Relaxed surfaces of GePdO4 (Cmmm)

Miller indices refer to the conventional cell with roughly a = 6.3 Å, b = 6.3 Å, c = 3.0 Å. A slab's termination, or an adsorbate's site, needn't be the most stable one. Unless it was free, the lattice is the bulk crystal's, which may come from another functional.

A (100) slab (5 Ge, 20 O and 5 Pd atoms), relaxed in r2SCAN:
30
Lattice="2.9926 0 0 0 6.3179 0 0 0 29.494" pbc="T T F"
O 0 0 7.091
O 1.496 2.011 8.249
O 1.496 4.306 8.249
Pd 1.496 0 8.335
Ge 0 3.159 8.532
O 0 0 9.679
O 0 3.159 10.316
Ge 0 0 11.538
O 1.496 1.176 11.581
Pd 1.496 3.159 11.608
O 1.496 5.142 11.581
O 0 3.159 12.866
O 0 0 13.452
Pd 1.496 0 14.747
O 1.496 1.99 14.747
Ge 0 3.159 14.747
O 1.496 4.328 14.747
O 0 0 16.042
O 0 3.159 16.628
O 1.496 1.176 17.913
Pd 1.496 3.159 17.886
O 1.496 5.142 17.913
Ge 0 0 17.956
O 0 3.159 19.178
O 0 0 19.815
Ge 0 3.159 20.962
Pd 1.496 0 21.159
O 1.496 2.011 21.245
O 1.496 4.306 21.245
O 0 0 22.403

A (110) slab (3 Ge, 12 O and 3 Pd atoms), relaxed in r2SCAN with the first 6 atoms held:
18
Lattice="2.9926 0 0 0 4.4703 0 0 0 27.1908" pbc="T T F"
O 1.496 0.84 11.61
Ge 0 0.011 12.44
O 1.496 3.653 13.27
O 0 1.343 13.77
Pd 1.496 2.249 14.675
O 0 3.156 15.581
O 1.496 0.628 6.983
Ge 0 0.116 7.941
O 1.496 3.519 8.672
O 0 1.308 9.297
Pd 1.496 2.251 10.176
O 0 3.198 11.039
O 1.496 0.861 16.125
Ge 0 0.013 16.925
O 1.496 3.557 17.677
O 0 1.161 18.378
Pd 1.496 2.233 19.135
O 0 3.039 20.06

A (310) slab (6 Ge, 24 O and 6 Pd atoms), relaxed in r2SCAN with the first 16 atoms held:
36
Lattice="2.9926 0 0 0 9.9908 0 0 0 26.8674" pbc="T T F"
O 0 8.591 11.14
Ge 0 2.003 11.356
O 0 5.405 11.571
O 1.496 0.89 11.727
Pd 1.496 8.997 12.356
O 1.496 7.113 12.984
O 0 2.598 13.14
Ge 0 6 13.356
O 0 9.403 13.571
O 1.496 4.888 13.727
Pd 1.496 3.004 14.356
O 1.496 1.12 14.985
O 0 6.596 15.141
Ge 0 0.007 15.356
O 0 3.41 15.571
O 1.496 8.886 15.727
O 0 1.73 7.133
Pd 1.496 1.609 8.3
O 1.496 8.962 8.757
O 0 4.516 9.169
Ge 0 8.044 9.4
O 0 1.465 9.573
O 1.496 6.801 9.586
Pd 1.496 4.965 10.338
O 1.496 3.114 11.065
Pd 1.496 7.013 16.354
O 0 0.639 17.125
O 1.496 5.162 17.13
Ge 0 3.956 17.262
O 0 7.408 17.574
O 1.496 3 17.902
Pd 1.496 1.008 18.414
O 1.496 9.165 19.102
Ge 0 7.921 19.324
O 0 1.396 19.593
O 1.496 7.007 19.934

A (010) slab (5 Ge, 20 O and 5 Pd atoms), relaxed in r2SCAN:
30
Lattice="2.9926 0 0 0 6.3258 0 0 0 29.2615" pbc="T T F"
O 1.496 0 7.116
O 0 1.91 8.135
O 0 4.415 8.135
Ge 0 0 8.185
Pd 1.496 3.163 8.318
O 1.496 0 9.472
O 1.496 3.163 10.294
Pd 1.496 0 11.43
O 0 1.29 11.445
O 0 5.036 11.445
Ge 0 3.163 11.485
O 1.496 3.163 12.636
O 1.496 0 13.455
Ge 0 0 14.631
O 0 1.887 14.631
Pd 1.496 3.163 14.631
O 0 4.439 14.631
O 1.496 0 15.806
O 1.496 3.163 16.625
Pd 1.496 0 17.831
O 0 1.29 17.817
Ge 0 3.163 17.776
O 0 5.036 17.817
O 1.496 3.163 18.967
O 1.496 0 19.789
Pd 1.496 3.163 20.943
Ge 0 0 21.077
O 0 1.91 21.127
O 0 4.415 21.127
O 1.496 0 22.146
